Relaxed structures: Im-3m K(110) on R-3c LaAlO3(11-20)

2 cells of K(110) on 1 of LaAlO3(11-20), with [001] along [1-10-1]; the film is strained by +0.9% and +0.6% in the plane and −0.3% along its normal. The learned potential PET-MAD placed the film on the substrate, for up to three pairs of terminations. DFT then relaxed up to 6 Å on each side of the interface, with the rest of the substrate held and the rest of the film rigid, and the same atoms of each slab alone.

The interface (Al14K8La14O42), relaxed in r2SCAN+rVV10:
78
Lattice="5.3394 0 0 -0.0204 7.5582 0 0 0 46.08" pbc="T T F"
O 3.661 0.018 7.106
O 1.663 3.761 7.102
O -0.013 5.671 8.009
La 2.653 5.672 8.029
O -0.005 1.888 8.134
La 2.662 1.891 8.07
Al 0.2 3.797 8.196
Al 5.107 7.542 8.197
O 3.891 3.825 9.206
O 1.415 7.513 9.215
O 1.177 3.83 9.705
O 4.129 7.504 9.706
O 2.667 1.89 10.69
Al 2.667 0.007 10.793
La -0.005 1.89 10.796
Al 2.662 3.771 10.792
La -0.015 5.671 10.817
O 2.654 5.668 10.884
O 1.22 0.08 12.009
O 4.11 3.7 12.007
O 3.873 0.086 12.275
O 1.455 3.691 12.275
O -0.015 5.669 13.32
Al 0 0 13.47
La 2.665 1.89 13.47
Al -0.01 3.779 13.47
La 2.654 5.669 13.47
O -0.005 1.89 13.621
O 3.919 3.885 14.733
O 1.39 7.452 14.733
O 1.249 3.885 14.883
O 4.06 7.452 14.883
O 2.665 1.89 15.995
Al 2.67 0 16.145
La -0.005 1.89 16.145
Al 2.659 3.779 16.145
La -0.015 5.669 16.145
O 2.654 5.669 16.296
O 1.26 0.106 17.407
O 4.07 3.673 17.407
O 3.929 0.106 17.558
O 1.4 3.673 17.558
O -0.015 5.669 18.67
Al 0 0 18.82
La 2.665 1.89 18.82
Al -0.01 3.779 18.82
La 2.654 5.669 18.82
O -0.005 1.89 18.97
O 3.863 3.866 20.024
O 1.445 7.471 20.024
O 1.207 3.857 20.296
O 4.102 7.48 20.296
O 2.664 1.89 21.423
La -0.005 1.889 21.486
Al 2.663 3.788 21.507
La -0.016 5.668 21.506
Al 2.645 7.549 21.507
O 2.654 5.669 21.617
O 1.185 0.049 22.609
O 4.144 3.729 22.609
O 3.879 0.043 23.091
O 1.449 3.736 23.091
Al 0.177 0.015 24.106
Al 5.15 3.764 24.107
O 5.323 5.669 24.128
O -0.005 1.89 24.241
La 2.654 5.669 24.234
La 2.664 1.889 24.266
O 3.712 3.798 25.237
O 1.596 7.539 25.237
K 1.221 0.001 27.792
K 4.092 3.787 27.793
K 1.326 3.488 31.52
K 3.935 7.268 31.52
K 3.962 3.353 35.347
K 1.282 7.132 35.347
K 1.294 3.352 39.079
K 3.954 7.131 39.079

The strained slab of Im-3m K(110) alone (K8), relaxed in r2SCAN+rVV10:
8
Lattice="5.3394 0 0 -0.0204 7.5582 0 0 0 25.6" pbc="T T F"
K 1.327 0.008 7.234
K 3.996 3.79 7.228
K 1.3 3.394 10.941
K 3.956 7.172 10.944
K 3.95 3.339 14.639
K 1.27 7.118 14.639
K 1.282 3.338 18.372
K 3.942 7.117 18.372

The interface (Al14K8La14O42), relaxed in r2SCAN+rVV10:
78
Lattice="5.3394 0 0 -0.0204 7.5582 0 0 0 46.08" pbc="T T F"
O 1.689 0.021 7.081
O 3.636 3.759 7.083
O -0.015 5.668 7.977
La 2.654 5.67 8.022
O -0.003 1.89 8.109
La 2.665 1.893 8.067
Al 5.11 3.799 8.171
Al 0.199 7.539 8.17
O 1.404 3.832 9.236
O 3.905 7.505 9.231
O 4.12 3.844 9.66
O 1.188 7.489 9.659
O 2.665 1.889 10.668
Al 2.655 0.007 10.785
La 5.334 1.892 10.79
Al 2.674 3.772 10.786
La 5.323 5.67 10.804
O 2.656 5.67 10.891
O 4.045 0.082 12.079
O 1.286 3.697 12.081
O 1.388 0.105 12.189
O 3.943 3.671 12.188
O -0.015 5.669 13.313
Al 0 0 13.463
La 2.665 1.89 13.463
Al -0.01 3.779 13.463
La 2.654 5.669 13.463
O -0.005 1.89 13.614
O 3.919 3.885 14.726
O 1.39 7.452 14.726
O 1.249 3.885 14.876
O 4.06 7.452 14.876
O 2.665 1.89 15.988
Al 2.67 0 16.138
La -0.005 1.89 16.138
Al 2.659 3.779 16.138
La -0.015 5.669 16.138
O 2.654 5.669 16.289
O 1.26 0.106 17.401
O 4.07 3.673 17.401
O 3.929 0.106 17.551
O 1.4 3.673 17.551
O -0.015 5.669 18.663
Al 0 0 18.813
La 2.665 1.89 18.813
Al -0.01 3.779 18.813
La 2.654 5.669 18.813
O -0.005 1.89 18.964
O 1.369 3.887 20.104
O 3.94 7.45 20.104
O 4.031 3.863 20.206
O 1.278 7.475 20.206
O 2.665 1.89 21.4
La -0.005 1.89 21.486
Al 2.638 3.788 21.499
La -0.015 5.669 21.497
Al 2.67 7.549 21.498
O 2.654 5.669 21.63
O 4.126 0.067 22.647
O 1.202 3.712 22.647
O 1.43 0.054 23.047
O 3.899 3.726 23.047
Al 5.151 0.018 24.12
Al 0.177 3.761 24.12
O -0.015 5.669 24.131
La 2.654 5.669 24.214
La 2.664 1.89 24.251
O 5.334 1.89 24.268
O 1.622 3.805 25.247
O 3.686 7.533 25.248
K 1.222 3.783 27.797
K 4.076 7.555 27.799
K 3.948 3.47 31.528
K 1.313 7.249 31.531
K 1.291 3.343 35.362
K 3.951 7.122 35.362
K 3.962 3.341 39.094
K 1.282 7.121 39.094

The interface (Al14K8La14O42), relaxed in r2SCAN+rVV10:
78
Lattice="5.3394 0 0 -0.0204 7.5582 0 0 0 44.8" pbc="T T F"
O 1.657 0.021 6.717
O 1.631 3.772 6.761
O 5.159 5.679 7.564
La 2.603 1.896 7.704
O 5.227 1.883 7.731
La 2.596 5.682 7.685
Al 0.139 3.81 7.831
Al 0.149 7.535 7.809
O 3.912 3.824 8.913
O 3.961 7.517 8.992
O 1.243 7.45 9.233
O 1.189 3.871 9.302
O 2.647 1.891 10.305
Al 2.665 0.006 10.429
La 5.32 1.877 10.432
Al 2.667 3.773 10.428
O 2.71 5.666 10.547
La 5.282 5.689 10.456
O 4.091 3.672 11.671
O 1.333 0.093 11.782
O 3.996 0.099 11.776
O 1.436 3.693 11.891
O -0.015 5.669 12.956
Al 0 0 13.106
La 2.665 1.89 13.106
Al -0.01 3.779 13.106
La 2.654 5.669 13.106
O -0.005 1.89 13.257
O 3.919 3.885 14.368
O 1.39 7.452 14.368
O 1.249 3.885 14.519
O 4.06 7.452 14.519
O 2.665 1.89 15.63
Al 2.67 0 15.781
La -0.005 1.89 15.781
Al 2.659 3.779 15.781
La -0.015 5.669 15.781
O 2.654 5.669 15.931
O 1.26 0.106 17.043
O 4.07 3.673 17.043
O 3.929 0.106 17.194
O 1.4 3.673 17.194
O -0.015 5.669 18.305
Al 0 0 18.456
La 2.665 1.89 18.456
Al -0.01 3.779 18.456
La 2.654 5.669 18.456
O -0.005 1.89 18.606
O 1.431 7.47 19.676
O 1.304 3.872 19.808
O 3.972 3.889 19.779
O 4.09 7.446 19.906
O 2.729 1.889 21.012
La 5.303 1.912 21.123
Al 2.65 3.782 21.135
La 5.32 5.655 21.146
Al 2.658 7.554 21.137
O 2.632 5.667 21.279
O 1.215 0.123 22.272
O 1.285 3.653 22.398
O 3.972 3.73 22.547
O 3.895 0.044 22.661
Al 0.147 0.02 23.719
O 5.299 5.688 23.724
Al 0.102 3.764 23.802
La 2.628 5.64 23.835
La 2.633 1.918 23.864
O 5.2 1.868 23.966
O 1.541 7.539 24.895
O 1.504 3.801 24.976
K 0.479 1.914 26.733
K 0.895 5.662 26.843
K 2.264 1.913 30.758
K 4.626 5.707 30.831
K 4.779 1.865 34.662
K 2.099 5.644 34.662
K 2.11 1.864 38.395
K 4.77 5.643 38.395
